Relaxed crystal structures

Y16Co4Al48C (Imm2), no spin, relaxed in r2SCAN:
{"group": "Imm2", "cell": {"a": 17.193, "b": 12.098, "c": 12.136}, "sites": [["C", "2a", 0, 0, 0.2604], ["Co", "2a", 0, 0, -0.0228], ["Co", "2b", 0, 0.5, 0.4974], ["Co", "4c", 0.2506, 0, 0.4967], ["Y", "4c", 0.1374, 0, 0.2633], ["Y", "4c", 0.3758, 0, 0.249], ["Y", "4c", 0.1229, 0, 0.7552], ["Y", "4c", 0.3751, 0, 0.7498], ["Y", "8e", 0.1222, 0.2458, 0.0011], ["Y", "8e", 0.3752, 0.2514, -0.0024], ["Al", "4c", 0.1373, 0, 0.0044], ["Al", "4d", 0, 0.1139, 0.137], ["Al", "4d", 0, 0.1459, 0.853], ["Al", "4c", 0.3622, 0, -0.0004], ["Al", "4d", 0, 0.3604, 0.6362], ["Al", "4d", 0, 0.3603, 0.3588], ["Al", "4c", 0.1131, 0, 0.5091], ["Al", "4c", 0.3881, 0, 0.4995], ["Al", "8e", 0.2495, 0.1373, 0.6369], ["Al", "8e", 0.2554, 0.1441, 0.3634], ["Al", "8e", 0.1272, 0.2503, 0.2491], ["Al", "8e", 0.1243, 0.2499, 0.7487], ["Al", "4d", 0, 0.1172, 0.3787], ["Al", "4d", 0, 0.1246, 0.6244], ["Al", "4d", 0, 0.3756, 0.8761], ["Al", "4d", 0, 0.3763, 0.1252], ["Al", "8e", 0.2519, 0.1276, 0.1254], ["Al", "8e", 0.2492, 0.1242, 0.876]]}

Y4CoAl12 (Im-3m), no spin, relaxed in r2SCAN:
{"group": "Im-3m", "cell": {"a": 8.549}, "sites": [["Y", "8c", 0.25, 0.25, 0.25], ["Co", "2a", 0, 0, 0], ["Al", "12d", 0.25, 0, 0.5], ["Al", "12e", 0.2767, 0, 0]]}

Y4CoGa12 (Im-3m), relaxed in revTPSS:
{"group": "Im-3m", "cell": {"a": 8.453}, "sites": [["Y", "8c", 0.25, 0.25, 0.25], ["Co", "2a", 0, 0, 0], ["Ga", "12d", 0.25, 0, 0.5], ["Ga", "12e", 0.2838, 0, 0]]}
